Relaxed structures: CoAl(110) on HfC(110) (rock salt structure)

The metal film is strained to fit the substrate, and the learned potential PET-MAD placed it. DFT then relaxed the substrate's upper half and the film's two nearest planes, with the rest of the film rigid.

The substrate's slab alone (15 C and 15 Hf atoms), relaxed in r2SCAN+rVV10:
30
Lattice="3.2741 4.6302 0 -6.5481 4.6302 0 0 0 25.6808" pbc="T T F"
C -3.274 2.315 5.5
C 0 2.315 5.5
C -3.274 6.945 5.5
Hf 0 0.001 5.58
Hf -3.274 4.631 5.58
Hf 0 4.631 5.58
C -4.911 4.631 7.022
C -1.637 4.631 7.022
C 1.637 4.631 7.022
Hf -1.637 2.316 7.056
Hf 1.637 2.316 7.056
Hf -1.637 6.946 7.056
Hf 0 0 8.716
C -3.274 2.315 8.716
C 0 2.315 8.716
Hf -3.274 4.63 8.716
Hf 0 4.63 8.716
C -3.274 6.945 8.716
Hf -1.637 2.316 10.376
Hf 1.637 2.316 10.376
C -4.911 4.631 10.41
C -1.637 4.631 10.41
C 1.637 4.631 10.41
Hf -1.637 6.946 10.376
Hf 0 0.001 11.851
C -3.274 2.315 11.931
C 0 2.315 11.931
Hf -3.274 4.631 11.851
Hf 0 4.631 11.851
C -3.274 6.945 11.931

The strained film alone (16 Al and 16 Co atoms), relaxed in r2SCAN+rVV10:
32
Lattice="3.2741 4.6302 0 -6.5481 4.6302 0 0 0 25.6808" pbc="T T F"
Al -0.621 2.636 14.143
Al -3.895 4.951 14.143
Al 1.016 4.951 14.143
Al -2.258 7.266 14.143
Co 0.199 0.318 14.297
Co -3.075 2.633 14.297
Co 1.836 2.633 14.297
Co -1.438 4.948 14.297
Co -1.44 1.475 16.231
Al 1.016 1.476 16.193
Co -4.714 3.79 16.231
Al -2.258 3.791 16.193
Co 0.198 3.79 16.231
Al 2.653 3.791 16.193
Co -3.077 6.105 16.231
Al -0.621 6.106 16.193
Co 0.198 0.318 18.185
Co -3.076 2.633 18.185
Al -0.621 2.633 18.185
Co 1.835 2.633 18.185
Al -3.895 4.948 18.185
Co -1.439 4.948 18.185
Al 1.016 4.948 18.185
Al -2.258 7.263 18.185
Co -1.439 1.475 20.177
Al 1.016 1.475 20.177
Co -4.713 3.79 20.177
Al -2.258 3.79 20.177
Co 0.198 3.79 20.177
Al 2.653 3.79 20.177
Co -3.076 6.105 20.177
Al -0.621 6.105 20.177
